Relaxed structures from a DFT study of these cases:
- a 2-atom Cu cluster on bare β-Mo2N(001)
- a single Cu adatom on bare β-Mo2N(001)
- a 3-atom Cu cluster on bare β-Mo2N(001)
- a 4-atom Cu cluster on bare β-Mo2N(001)
- a 5-atom Cu cluster on bare β-Mo2N(001)
- a 6-atom Cu cluster on bare β-Mo2N(001)

They can include metastable forms and reference structures, such as a clean host or a free molecule. Learned potentials proposed many of the starting structures, and made any amorphous part.

A slab (Cu2Mo64N32), relaxed in RPBE with the first 48 atoms held:
98
Lattice="12.0144 0 0 0 12.0144 0 0 0 24.9" pbc="T T F"
Mo 3.004 0 2
Mo 9.011 0 2
Mo 0 3.004 2
Mo 6.007 3.004 2
Mo 3.004 6.007 2
Mo 9.011 6.007 2
Mo 0 9.011 2
Mo 6.007 9.011 2
N 4.505 1.502 2.11
N 10.513 1.502 2.11
N 1.502 4.505 2.11
N 7.509 4.505 2.11
N 4.505 7.509 2.11
N 10.513 7.509 2.11
N 1.502 10.513 2.11
N 7.509 10.513 2.11
Mo 0 0 2.221
Mo 6.007 0 2.221
Mo 3.004 3.004 2.221
Mo 9.011 3.004 2.221
Mo 0 6.007 2.221
Mo 6.007 6.007 2.221
Mo 3.004 9.011 2.221
Mo 9.011 9.011 2.221
Mo 1.502 1.502 3.975
Mo 7.509 1.502 3.975
Mo 4.505 4.505 3.975
Mo 10.513 4.505 3.975
Mo 1.502 7.509 3.975
Mo 7.509 7.509 3.975
Mo 4.505 10.513 3.975
Mo 10.513 10.513 3.975
N 3.004 0 4.085
N 9.011 0 4.085
N 0 3.004 4.085
N 6.007 3.004 4.085
N 3.004 6.007 4.085
N 9.011 6.007 4.085
N 0 9.011 4.085
N 6.007 9.011 4.085
Mo 4.505 1.502 4.196
Mo 10.513 1.502 4.196
Mo 1.502 4.505 4.196
Mo 7.509 4.505 4.196
Mo 4.505 7.509 4.196
Mo 10.513 7.509 4.196
Mo 1.502 10.513 4.196
Mo 7.509 10.513 4.196
N 1.503 1.5 6.13
N 7.504 1.504 6.127
N 4.508 4.5 6.128
N 10.511 4.511 6.127
N 1.501 7.512 6.13
N 7.514 7.507 6.127
N 4.503 10.514 6.13
N 10.515 10.512 6.13
Mo 0.001 -0.001 6.232
Mo 9.007 3.007 6.25
Mo 6.011 6.004 6.25
Mo 3.003 9.012 6.234
Mo 3.008 0.005 6.344
Mo 9.006 0.005 6.347
Mo 3 2.993 6.252
Mo 12.008 3.007 6.347
Mo 0.003 6.018 6.251
Mo 3.009 6.003 6.347
Mo 6.01 9.004 6.347
Mo 9.022 9.014 6.252
Mo 12.005 9.002 6.345
Mo 5.997 12.011 6.251
Mo 6.008 3.005 6.352
Mo 9.008 6.005 6.352
Mo 4.487 1.483 8.105
Mo 7.518 1.507 8.137
Mo 10.501 1.515 8.057
Mo 1.502 4.506 8.058
Mo 4.511 4.514 8.138
Mo 7.51 4.506 8.061
Mo 10.507 4.495 8.137
Mo 4.519 7.497 8.059
Mo 7.499 7.503 8.137
Mo 10.534 7.529 8.106
Mo 1.502 10.515 8.146
Mo 7.51 10.514 8.058
Mo 1.527 1.507 8.159
Mo 1.477 7.504 8.16
Mo 4.509 10.536 8.16
Mo 10.505 10.486 8.16
N 6.042 0.005 8.444
N 11.97 0.044 8.375
N 3.01 3.038 8.446
N 12.008 5.972 8.444
N 3.047 8.966 8.377
N 8.975 9.004 8.445
N 8.997 3.016 8.483
N 6.02 5.994 8.483
Cu 0.038 9.05 9.835
Cu 2.966 11.976 9.837

A slab (Cu3Mo64N32), relaxed in PBEsol with the first 48 atoms held:
99
Lattice="12.0144 0 0 0 12.0144 0 0 0 24.9" pbc="T T F"
Mo 3.004 0 2
Mo 9.011 0 2
Mo 0 3.004 2
Mo 6.007 3.004 2
Mo 3.004 6.007 2
Mo 9.011 6.007 2
Mo 0 9.011 2
Mo 6.007 9.011 2
N 4.505 1.502 2.11
N 10.513 1.502 2.11
N 1.502 4.505 2.11
N 7.509 4.505 2.11
N 4.505 7.509 2.11
N 10.513 7.509 2.11
N 1.502 10.513 2.11
N 7.509 10.513 2.11
Mo 0 0 2.221
Mo 6.007 0 2.221
Mo 3.004 3.004 2.221
Mo 9.011 3.004 2.221
Mo 0 6.007 2.221
Mo 6.007 6.007 2.221
Mo 3.004 9.011 2.221
Mo 9.011 9.011 2.221
Mo 1.502 1.502 3.975
Mo 7.509 1.502 3.975
Mo 4.505 4.505 3.975
Mo 10.513 4.505 3.975
Mo 1.502 7.509 3.975
Mo 7.509 7.509 3.975
Mo 4.505 10.513 3.975
Mo 10.513 10.513 3.975
N 3.004 0 4.085
N 9.011 0 4.085
N 0 3.004 4.085
N 6.007 3.004 4.085
N 3.004 6.007 4.085
N 9.011 6.007 4.085
N 0 9.011 4.085
N 6.007 9.011 4.085
Mo 4.505 1.502 4.196
Mo 10.513 1.502 4.196
Mo 1.502 4.505 4.196
Mo 7.509 4.505 4.196
Mo 4.505 7.509 4.196
Mo 10.513 7.509 4.196
Mo 1.502 10.513 4.196
Mo 7.509 10.513 4.196
Mo 11.988 0.027 6.133
N 1.502 1.504 6.063
N 7.503 1.503 6.058
N 4.512 4.498 6.056
N 10.512 4.512 6.058
N 1.502 7.512 6.066
N 7.517 7.503 6.056
Mo 3.007 9.007 6.117
N 4.502 10.512 6.066
N 10.511 10.513 6.063
Mo 3.001 2.999 6.155
Mo 9.007 3.008 6.151
Mo 0.008 6.024 6.166
Mo 6.021 5.993 6.153
Mo 9.015 9.014 6.155
Mo 5.991 12.007 6.166
Mo 3.026 0.016 6.258
Mo 8.998 0.003 6.259
Mo 6.016 3.006 6.266
Mo 12.012 3.016 6.259
Mo 3.013 5.996 6.26
Mo 9.009 5.998 6.266
Mo 6.019 9.001 6.26
Mo 11.998 8.988 6.258
Mo 10.501 1.514 7.937
Mo 1.506 4.508 7.942
Mo 7.516 4.498 7.944
Mo 4.55 7.464 7.937
Mo 7.507 10.509 7.942
Mo 1.528 1.509 8.048
Mo 4.477 1.474 7.993
Mo 7.52 1.5 8.029
Mo 4.51 4.504 8.029
Mo 10.514 4.495 8.029
Mo 7.51 7.505 8.029
Mo 10.541 7.537 7.993
Mo 10.505 10.486 8.048
Mo 1.457 10.558 7.976
Mo 1.486 7.463 8.066
Mo 4.552 10.528 8.066
N 11.958 0.057 8.246
N 3.106 8.909 8.183
N 6.048 0.013 8.31
N 3.006 3.033 8.294
N 9.003 3.012 8.321
N 6.044 5.971 8.323
N 12.002 5.966 8.31
N 8.981 9.008 8.294
Cu 0.108 9.051 9.576
Cu 2.963 11.906 9.576
Cu 2.493 9.521 9.99

A slab (Cu3Mo64N32), relaxed in PBEsol with the first 48 atoms held:
99
Lattice="12.0144 0 0 0 12.0144 0 0 0 24.9" pbc="T T F"
Mo 3.004 0 2
Mo 9.011 0 2
Mo 0 3.004 2
Mo 6.007 3.004 2
Mo 3.004 6.007 2
Mo 9.011 6.007 2
Mo 0 9.011 2
Mo 6.007 9.011 2
N 4.505 1.502 2.11
N 10.513 1.502 2.11
N 1.502 4.505 2.11
N 7.509 4.505 2.11
N 4.505 7.509 2.11
N 10.513 7.509 2.11
N 1.502 10.513 2.11
N 7.509 10.513 2.11
Mo 0 0 2.221
Mo 6.007 0 2.221
Mo 3.004 3.004 2.221
Mo 9.011 3.004 2.221
Mo 0 6.007 2.221
Mo 6.007 6.007 2.221
Mo 3.004 9.011 2.221
Mo 9.011 9.011 2.221
Mo 1.502 1.502 3.975
Mo 7.509 1.502 3.975
Mo 4.505 4.505 3.975
Mo 10.513 4.505 3.975
Mo 1.502 7.509 3.975
Mo 7.509 7.509 3.975
Mo 4.505 10.513 3.975
Mo 10.513 10.513 3.975
N 3.004 0 4.085
N 9.011 0 4.085
N 0 3.004 4.085
N 6.007 3.004 4.085
N 3.004 6.007 4.085
N 9.011 6.007 4.085
N 0 9.011 4.085
N 6.007 9.011 4.085
Mo 4.505 1.502 4.196
Mo 10.513 1.502 4.196
Mo 1.502 4.505 4.196
Mo 7.509 4.505 4.196
Mo 4.505 7.509 4.196
Mo 10.513 7.509 4.196
Mo 1.502 10.513 4.196
Mo 7.509 10.513 4.196
N 1.504 1.503 6.062
N 7.51 1.506 6.066
N 4.51 4.507 6.066
N 10.517 4.512 6.072
N 1.506 7.506 6.066
N 7.515 7.514 6.072
N 4.507 10.514 6.062
N 10.51 10.517 6.066
Mo 6.002 -0.001 6.157
Mo 12.011 0.007 6.164
Mo 3.002 2.999 6.157
Mo 9.015 3.007 6.167
Mo 0.015 5.985 6.176
Mo 6.011 6.011 6.167
Mo 0.034 9.045 6.248
Mo 3.01 9.007 6.164
Mo 8.988 9.026 6.176
Mo 9.019 0.008 6.271
Mo -0.001 3.001 6.275
Mo 6.015 3.011 6.275
Mo 3.011 6.016 6.271
Mo 8.987 5.983 6.27
Mo 6.004 9.01 6.274
Mo 3.002 12.013 6.275
Mo 10.561 7.558 7.832
Mo 4.508 1.504 7.938
Mo 10.519 1.498 7.946
Mo 7.512 4.509 7.949
Mo 4.502 7.515 7.946
Mo 1.508 10.519 7.944
Mo 1.506 1.503 8.037
Mo 7.509 1.487 8.037
Mo 1.52 4.498 7.958
Mo 4.491 4.506 8.037
Mo 1.488 7.515 8.042
Mo 4.506 10.517 8.037
Mo 7.502 10.531 7.958
Mo 10.519 10.499 8.042
Mo 10.481 4.427 8.059
Mo 7.43 7.477 8.059
N 0.003 0.002 8.315
N 5.993 0.007 8.319
N 3.011 2.99 8.319
N 8.983 2.976 8.336
N 5.979 5.979 8.336
N 3.006 9.014 8.315
N 0.051 5.965 8.376
N 8.969 9.062 8.376
Cu 10.999 6.249 9.965
Cu 9.252 7.993 9.965
Cu 9.61 6.604 11.743

A slab (Cu3Mo64N32, net moment 1.2 μB), relaxed in r2SCAN+rVV10 with the first 48 atoms held:
99
Lattice="12.0144 0 0 0 12.0144 0 0 0 24.9" pbc="T T F"
Mo 3.004 0 2
Mo 9.011 0 2
Mo 0 3.004 2
Mo 6.007 3.004 2
Mo 3.004 6.007 2
Mo 9.011 6.007 2
Mo 0 9.011 2
Mo 6.007 9.011 2
N 4.505 1.502 2.11
N 10.513 1.502 2.11
N 1.502 4.505 2.11
N 7.509 4.505 2.11
N 4.505 7.509 2.11
N 10.513 7.509 2.11
N 1.502 10.513 2.11
N 7.509 10.513 2.11
Mo 0 0 2.221
Mo 6.007 0 2.221
Mo 3.004 3.004 2.221
Mo 9.011 3.004 2.221
Mo 0 6.007 2.221
Mo 6.007 6.007 2.221
Mo 3.004 9.011 2.221
Mo 9.011 9.011 2.221
Mo 1.502 1.502 3.975
Mo 7.509 1.502 3.975
Mo 4.505 4.505 3.975
Mo 10.513 4.505 3.975
Mo 1.502 7.509 3.975
Mo 7.509 7.509 3.975
Mo 4.505 10.513 3.975
Mo 10.513 10.513 3.975
N 3.004 0 4.085
N 9.011 0 4.085
N 0 3.004 4.085
N 6.007 3.004 4.085
N 3.004 6.007 4.085
N 9.011 6.007 4.085
N 0 9.011 4.085
N 6.007 9.011 4.085
Mo 4.505 1.502 4.196
Mo 10.513 1.502 4.196
Mo 1.502 4.505 4.196
Mo 7.509 4.505 4.196
Mo 4.505 7.509 4.196
Mo 10.513 7.509 4.196
Mo 1.502 10.513 4.196
Mo 7.509 10.513 4.196
Mo 11.988 0.025 6.146
N 1.501 1.498 6.078
N 7.499 1.498 6.074
N 4.511 4.493 6.07
N 10.512 4.511 6.073
N 1.501 7.509 6.079
N 7.517 7.5 6.07
Mo 3.006 9.007 6.106
N 4.5 10.508 6.079
N 10.512 10.509 6.078
Mo 3 2.995 6.17
Mo 9.005 3.01 6.168
Mo 0.008 6.027 6.187
Mo 6.023 5.991 6.173
Mo 9.018 9.013 6.17
Mo 5.986 12.005 6.186
Mo 3.032 0.021 6.291
Mo 8.995 0.001 6.289
Mo 6.015 3.004 6.299
Mo 12.011 3.017 6.288
Mo 3.011 5.992 6.289
Mo 9.007 5.996 6.299
Mo 6.019 9 6.289
Mo 11.992 8.981 6.292
Mo 4.475 1.474 8.026
Mo 10.501 1.51 7.954
Mo 1.506 4.509 7.962
Mo 7.514 4.496 7.966
Mo 4.545 7.466 7.954
Mo 10.54 7.539 8.025
Mo 7.504 10.506 7.962
Mo 1.463 10.55 7.997
Mo 1.535 1.508 8.077
Mo 7.529 1.5 8.059
Mo 4.505 4.513 8.059
Mo 10.512 4.487 8.058
Mo 1.475 7.45 8.096
Mo 7.502 7.507 8.058
Mo 4.565 10.54 8.095
Mo 10.506 10.48 8.078
N 3.099 8.914 8.172
N 11.955 0.058 8.278
N 3.006 3.039 8.333
N 8.975 9.007 8.332
N 6.058 0.02 8.356
N 9.002 3.011 8.372
N 6.043 5.971 8.368
N 11.993 5.956 8.356
Cu 0.121 9.05 9.618
Cu 2.964 11.893 9.618
Cu 2.501 9.513 10.025

A slab (Cu3Mo64N32), relaxed in RPBE with the first 48 atoms held:
99
Lattice="12.0144 0 0 0 12.0144 0 0 0 24.9" pbc="T T F"
Mo 3.004 0 2
Mo 9.011 0 2
Mo 0 3.004 2
Mo 6.007 3.004 2
Mo 3.004 6.007 2
Mo 9.011 6.007 2
Mo 0 9.011 2
Mo 6.007 9.011 2
N 4.505 1.502 2.11
N 10.513 1.502 2.11
N 1.502 4.505 2.11
N 7.509 4.505 2.11
N 4.505 7.509 2.11
N 10.513 7.509 2.11
N 1.502 10.513 2.11
N 7.509 10.513 2.11
Mo 0 0 2.221
Mo 6.007 0 2.221
Mo 3.004 3.004 2.221
Mo 9.011 3.004 2.221
Mo 0 6.007 2.221
Mo 6.007 6.007 2.221
Mo 3.004 9.011 2.221
Mo 9.011 9.011 2.221
Mo 1.502 1.502 3.975
Mo 7.509 1.502 3.975
Mo 4.505 4.505 3.975
Mo 10.513 4.505 3.975
Mo 1.502 7.509 3.975
Mo 7.509 7.509 3.975
Mo 4.505 10.513 3.975
Mo 10.513 10.513 3.975
N 3.004 0 4.085
N 9.011 0 4.085
N 0 3.004 4.085
N 6.007 3.004 4.085
N 3.004 6.007 4.085
N 9.011 6.007 4.085
N 0 9.011 4.085
N 6.007 9.011 4.085
Mo 4.505 1.502 4.196
Mo 10.513 1.502 4.196
Mo 1.502 4.505 4.196
Mo 7.509 4.505 4.196
Mo 4.505 7.509 4.196
Mo 10.513 7.509 4.196
Mo 1.502 10.513 4.196
Mo 7.509 10.513 4.196
N 1.502 1.5 6.135
N 7.503 1.501 6.128
N 4.509 4.5 6.123
N 10.514 4.512 6.128
N 1.502 7.512 6.13
N 7.514 7.506 6.123
N 4.502 10.513 6.13
N 10.515 10.512 6.135
Mo 12.005 0.01 6.249
Mo 3 2.998 6.247
Mo 9.007 3.007 6.243
Mo 6.015 5.999 6.245
Mo 3.001 9.013 6.2
Mo 9.017 9.015 6.246
Mo 3.017 0.011 6.344
Mo 9.002 0.005 6.347
Mo 6.016 3.01 6.349
Mo 12.01 3.013 6.347
Mo 0.009 6.026 6.26
Mo 3.011 6.002 6.348
Mo 9.005 5.998 6.349
Mo 6.012 9.003 6.347
Mo 12.004 8.997 6.344
Mo 5.989 12.005 6.26
Mo 4.474 1.477 8.11
Mo 7.52 1.508 8.136
Mo 10.502 1.512 8.059
Mo 1.503 4.506 8.059
Mo 4.511 4.51 8.134
Mo 7.512 4.503 8.064
Mo 10.507 4.494 8.136
Mo 4.538 7.477 8.058
Mo 7.504 7.503 8.134
Mo 10.538 7.54 8.11
Mo 1.489 10.525 8.139
Mo 7.508 10.512 8.059
Mo 1.53 1.5 8.161
Mo 1.463 7.479 8.172
Mo 10.514 10.485 8.161
Mo 4.535 10.551 8.172
N 3.082 8.933 8.305
N 11.964 0.05 8.416
N 3.005 3.038 8.442
N 8.976 9.009 8.442
N 6.05 0.018 8.462
N 9.001 3.013 8.481
N 6.035 5.98 8.484
N 11.997 5.964 8.462
Cu 0.073 9.028 9.846
Cu 2.986 11.941 9.846
Cu 2.454 9.561 10.332

A slab (Cu3Mo64N32, net moment 0.5 μB), relaxed in r2SCAN+rVV10 with the first 48 atoms held:
99
Lattice="12.0144 0 0 0 12.0144 0 0 0 24.9" pbc="T T F"
Mo 3.004 0 2
Mo 9.011 0 2
Mo 0 3.004 2
Mo 6.007 3.004 2
Mo 3.004 6.007 2
Mo 9.011 6.007 2
Mo 0 9.011 2
Mo 6.007 9.011 2
N 4.505 1.502 2.11
N 10.513 1.502 2.11
N 1.502 4.505 2.11
N 7.509 4.505 2.11
N 4.505 7.509 2.11
N 10.513 7.509 2.11
N 1.502 10.513 2.11
N 7.509 10.513 2.11
Mo 0 0 2.221
Mo 6.007 0 2.221
Mo 3.004 3.004 2.221
Mo 9.011 3.004 2.221
Mo 0 6.007 2.221
Mo 6.007 6.007 2.221
Mo 3.004 9.011 2.221
Mo 9.011 9.011 2.221
Mo 1.502 1.502 3.975
Mo 7.509 1.502 3.975
Mo 4.505 4.505 3.975
Mo 10.513 4.505 3.975
Mo 1.502 7.509 3.975
Mo 7.509 7.509 3.975
Mo 4.505 10.513 3.975
Mo 10.513 10.513 3.975
N 3.004 0 4.085
N 9.011 0 4.085
N 0 3.004 4.085
N 6.007 3.004 4.085
N 3.004 6.007 4.085
N 9.011 6.007 4.085
N 0 9.011 4.085
N 6.007 9.011 4.085
Mo 4.505 1.502 4.196
Mo 10.513 1.502 4.196
Mo 1.502 4.505 4.196
Mo 7.509 4.505 4.196
Mo 4.505 7.509 4.196
Mo 10.513 7.509 4.196
Mo 1.502 10.513 4.196
Mo 7.509 10.513 4.196
N 1.505 1.492 6.075
N 7.51 1.506 6.071
N 4.509 4.506 6.071
N 10.513 4.508 6.085
N 1.494 7.502 6.082
N 7.511 7.51 6.084
N 4.495 10.515 6.075
N 10.506 10.505 6.082
Mo 5.997 0.013 6.171
Mo 3.017 2.993 6.171
Mo 9.021 3.01 6.171
Mo 0.006 5.981 6.181
Mo 6.014 6.018 6.171
Mo 2.996 9.006 6.187
Mo 8.985 9.017 6.18
Mo 12.01 12.007 6.187
Mo 9.015 0.005 6.3
Mo 0.002 2.982 6.293
Mo 5.991 2.988 6.293
Mo 3.008 6.011 6.3
Mo 8.968 5.964 6.301
Mo 0.022 9.033 6.285
Mo 5.985 9.012 6.293
Mo 2.997 12.008 6.306
Mo 10.532 7.529 7.9
Mo 4.508 1.504 7.962
Mo 10.521 1.499 7.967
Mo 1.534 4.474 7.965
Mo 7.541 4.537 8.027
Mo 4.502 7.518 7.967
Mo 1.5 10.511 7.962
Mo 7.478 10.544 7.965
Mo 1.486 1.515 8.063
Mo 7.504 1.486 8.058
Mo 4.489 4.5 8.058
Mo 10.493 4.456 8.1
Mo 1.515 7.531 8.074
Mo 7.459 7.489 8.1
Mo 4.518 10.497 8.063
Mo 10.534 10.526 8.074
N 8.999 2.947 8.329
N 5.951 5.995 8.33
N 0.015 0.003 8.373
N 5.98 0.016 8.369
N 3.02 2.976 8.369
N 0.098 5.93 8.357
N 3.006 9.026 8.373
N 8.934 9.108 8.357
Cu 9.007 6.004 9.601
Cu 11.298 6.586 10.075
Cu 9.593 8.295 10.077

A slab (Cu3Mo64N32), relaxed in RPBE with the first 48 atoms held:
99
Lattice="12.0144 0 0 0 12.0144 0 0 0 24.9" pbc="T T F"
Mo 3.004 0 2
Mo 9.011 0 2
Mo 0 3.004 2
Mo 6.007 3.004 2
Mo 3.004 6.007 2
Mo 9.011 6.007 2
Mo 0 9.011 2
Mo 6.007 9.011 2
N 4.505 1.502 2.11
N 10.513 1.502 2.11
N 1.502 4.505 2.11
N 7.509 4.505 2.11
N 4.505 7.509 2.11
N 10.513 7.509 2.11
N 1.502 10.513 2.11
N 7.509 10.513 2.11
Mo 0 0 2.221
Mo 6.007 0 2.221
Mo 3.004 3.004 2.221
Mo 9.011 3.004 2.221
Mo 0 6.007 2.221
Mo 6.007 6.007 2.221
Mo 3.004 9.011 2.221
Mo 9.011 9.011 2.221
Mo 1.502 1.502 3.975
Mo 7.509 1.502 3.975
Mo 4.505 4.505 3.975
Mo 10.513 4.505 3.975
Mo 1.502 7.509 3.975
Mo 7.509 7.509 3.975
Mo 4.505 10.513 3.975
Mo 10.513 10.513 3.975
N 3.004 0 4.085
N 9.011 0 4.085
N 0 3.004 4.085
N 6.007 3.004 4.085
N 3.004 6.007 4.085
N 9.011 6.007 4.085
N 0 9.011 4.085
N 6.007 9.011 4.085
Mo 4.505 1.502 4.196
Mo 10.513 1.502 4.196
Mo 1.502 4.505 4.196
Mo 7.509 4.505 4.196
Mo 4.505 7.509 4.196
Mo 10.513 7.509 4.196
Mo 1.502 10.513 4.196
Mo 7.509 10.513 4.196
N 1.502 1.502 6.131
N 7.511 1.505 6.136
N 4.509 4.507 6.136
N 10.518 4.513 6.138
N 1.502 7.505 6.136
N 7.517 7.514 6.138
N 4.506 10.513 6.131
N 10.508 10.513 6.136
Mo 12.008 0.004 6.257
Mo 3.002 3.002 6.251
Mo 9.018 3.009 6.26
Mo 0.011 5.989 6.263
Mo 6.013 6.015 6.26
Mo 0.018 9.029 6.341
Mo 3.007 9.004 6.257
Mo 8.992 9.022 6.263
Mo 6.005 12.013 6.251
Mo 9.016 0.006 6.359
Mo 6.017 3.013 6.363
Mo 12.013 2.999 6.361
Mo 3.01 6.012 6.359
Mo 8.994 5.99 6.363
Mo 6.003 9.009 6.361
Mo 3 12.01 6.361
Mo 10.545 7.541 8
Mo 1.506 1.5 8.144
Mo 4.507 1.504 8.057
Mo 7.507 1.49 8.146
Mo 10.518 1.496 8.066
Mo 1.514 4.501 8.078
Mo 4.493 4.504 8.146
Mo 7.513 4.509 8.074
Mo 1.489 7.509 8.15
Mo 4.5 7.515 8.066
Mo 1.507 10.518 8.061
Mo 4.503 10.517 8.144
Mo 7.505 10.524 8.078
Mo 10.512 10.5 8.15
Mo 10.495 4.445 8.166
Mo 7.448 7.491 8.166
N 5.997 0.004 8.476
N 3.007 2.993 8.476
N 8.989 2.98 8.487
N 5.983 5.986 8.486
N 3.002 9.012 8.473
N 0.001 12.013 8.473
N 0.035 5.976 8.553
N 8.98 9.046 8.553
Cu 10.977 6.212 10.231
Cu 9.216 7.974 10.23
Cu 9.522 6.519 12.063

A slab (Cu4Mo64N32), relaxed in PBEsol with the first 48 atoms held:
100
Lattice="12.0144 0 0 0 12.0144 0 0 0 24.9" pbc="T T F"
Mo 3.004 0 2
Mo 9.011 0 2
Mo 0 3.004 2
Mo 6.007 3.004 2
Mo 3.004 6.007 2
Mo 9.011 6.007 2
Mo 0 9.011 2
Mo 6.007 9.011 2
N 4.505 1.502 2.11
N 10.513 1.502 2.11
N 1.502 4.505 2.11
N 7.509 4.505 2.11
N 4.505 7.509 2.11
N 10.513 7.509 2.11
N 1.502 10.513 2.11
N 7.509 10.513 2.11
Mo 0 0 2.221
Mo 6.007 0 2.221
Mo 3.004 3.004 2.221
Mo 9.011 3.004 2.221
Mo 0 6.007 2.221
Mo 6.007 6.007 2.221
Mo 3.004 9.011 2.221
Mo 9.011 9.011 2.221
Mo 1.502 1.502 3.975
Mo 7.509 1.502 3.975
Mo 4.505 4.505 3.975
Mo 10.513 4.505 3.975
Mo 1.502 7.509 3.975
Mo 7.509 7.509 3.975
Mo 4.505 10.513 3.975
Mo 10.513 10.513 3.975
N 3.004 0 4.085
N 9.011 0 4.085
N 0 3.004 4.085
N 6.007 3.004 4.085
N 3.004 6.007 4.085
N 9.011 6.007 4.085
N 0 9.011 4.085
N 6.007 9.011 4.085
Mo 4.505 1.502 4.196
Mo 10.513 1.502 4.196
Mo 1.502 4.505 4.196
Mo 7.509 4.505 4.196
Mo 4.505 7.509 4.196
Mo 10.513 7.509 4.196
Mo 1.502 10.513 4.196
Mo 7.509 10.513 4.196
Mo 12.012 0.005 5.995
N 10.509 10.514 6.049
N 1.505 1.505 6.054
N 7.505 1.507 6.072
N 4.503 4.502 6.059
N 10.507 4.514 6.052
Mo 6.01 6.004 6.148
N 1.507 7.507 6.066
N 7.511 7.508 6.058
Mo 3.024 8.991 6.145
N 4.508 10.516 6.067
Mo 6.008 0.003 6.163
Mo 0.003 3.023 6.248
Mo 2.997 2.985 6.176
Mo 8.995 3.009 6.153
Mo 0.006 6.013 6.152
Mo 9.018 9.02 6.158
Mo 11.992 8.985 6.241
Mo 3.023 0.027 6.253
Mo 6.005 3.012 6.267
Mo 3.012 6.003 6.261
Mo 9.004 5.998 6.265
Mo 6.008 9.009 6.263
Mo 8.991 12.007 6.255
Mo 1.499 4.516 7.942
Mo 7.505 4.515 7.945
Mo 4.517 7.497 7.941
N 11.996 0.049 8.005
Mo 4.478 1.473 8.002
Mo 10.51 1.517 7.958
Mo 4.515 4.509 8.028
Mo 10.52 4.487 8.022
Mo 7.489 7.505 8.025
Mo 10.549 7.525 7.992
Mo 1.516 10.509 7.971
Mo 7.525 10.543 7.999
Mo 7.53 1.492 8.062
Mo 1.53 1.576 8.055
Mo 1.473 7.529 8.052
Mo 10.447 10.441 8.067
Mo 4.477 10.535 8.051
N 6.002 0.004 8.284
N 3.019 3.058 8.328
N 8.986 3.054 8.295
N 0.003 5.978 8.291
N 6.011 6 8.327
N 3.055 8.954 8.266
N 8.964 8.957 8.292
Cu 9.217 0.012 9.595
Cu 0.029 9.146 9.593
Cu 2.759 11.965 9.612
Cu 0.061 11.603 9.92

A slab (Cu4Mo64N32), relaxed in PBEsol with the first 48 atoms held:
100
Lattice="12.0144 0 0 0 12.0144 0 0 0 24.9" pbc="T T F"
Mo 3.004 0 2
Mo 9.011 0 2
Mo 0 3.004 2
Mo 6.007 3.004 2
Mo 3.004 6.007 2
Mo 9.011 6.007 2
Mo 0 9.011 2
Mo 6.007 9.011 2
N 4.505 1.502 2.11
N 10.513 1.502 2.11
N 1.502 4.505 2.11
N 7.509 4.505 2.11
N 4.505 7.509 2.11
N 10.513 7.509 2.11
N 1.502 10.513 2.11
N 7.509 10.513 2.11
Mo 0 0 2.221
Mo 6.007 0 2.221
Mo 3.004 3.004 2.221
Mo 9.011 3.004 2.221
Mo 0 6.007 2.221
Mo 6.007 6.007 2.221
Mo 3.004 9.011 2.221
Mo 9.011 9.011 2.221
Mo 1.502 1.502 3.975
Mo 7.509 1.502 3.975
Mo 4.505 4.505 3.975
Mo 10.513 4.505 3.975
Mo 1.502 7.509 3.975
Mo 7.509 7.509 3.975
Mo 4.505 10.513 3.975
Mo 10.513 10.513 3.975
N 3.004 0 4.085
N 9.011 0 4.085
N 0 3.004 4.085
N 6.007 3.004 4.085
N 3.004 6.007 4.085
N 9.011 6.007 4.085
N 0 9.011 4.085
N 6.007 9.011 4.085
Mo 4.505 1.502 4.196
Mo 10.513 1.502 4.196
Mo 1.502 4.505 4.196
Mo 7.509 4.505 4.196
Mo 4.505 7.509 4.196
Mo 10.513 7.509 4.196
Mo 1.502 10.513 4.196
Mo 7.509 10.513 4.196
Mo 12.008 0.002 5.984
N 1.502 1.504 6.051
N 7.502 1.507 6.053
N 4.507 4.504 6.058
N 10.509 4.509 6.073
Mo 6.012 6.004 6.147
N 1.499 7.506 6.068
N 7.514 7.511 6.059
Mo 3.026 8.988 6.149
N 4.508 10.506 6.068
N 10.51 10.508 6.054
Mo 3.034 0.026 6.242
Mo 2.996 2.997 6.158
Mo 9.004 3.022 6.154
Mo 12.012 6.007 6.162
Mo 9.03 9.018 6.176
Mo 6.002 12.01 6.153
Mo 8.992 12.009 6.248
Mo 0.013 3.024 6.255
Mo 6.021 3.012 6.266
Mo 3.009 6.01 6.264
Mo 9.004 6.006 6.268
Mo 6.011 9.003 6.261
Mo 11.986 8.989 6.254
Mo 7.503 4.512 7.945
Mo 4.516 7.493 7.94
Mo 7.502 10.519 7.938
N 11.973 0.012 7.991
Mo 4.488 1.459 7.989
Mo 7.535 1.496 8.022
Mo 10.502 1.498 7.957
Mo 1.47 4.49 7.996
Mo 4.514 4.524 8.025
Mo 7.506 7.503 8.027
Mo 10.545 7.535 7.999
Mo 1.502 10.505 7.971
Mo 1.583 1.575 8.066
Mo 10.529 4.476 8.062
Mo 1.483 7.544 8.052
Mo 4.482 10.541 8.053
Mo 10.439 10.483 8.055
N 8.966 3.028 8.297
N 3.062 3.053 8.295
N 6.018 6.005 8.329
N 12.013 6.012 8.283
N 3.063 8.96 8.272
N 8.96 8.995 8.33
N 6.04 12.012 8.291
Cu 12.002 2.772 9.608
Cu 0.051 9.262 9.616
Cu 2.861 11.985 9.598
Cu 0.388 0.013 9.913
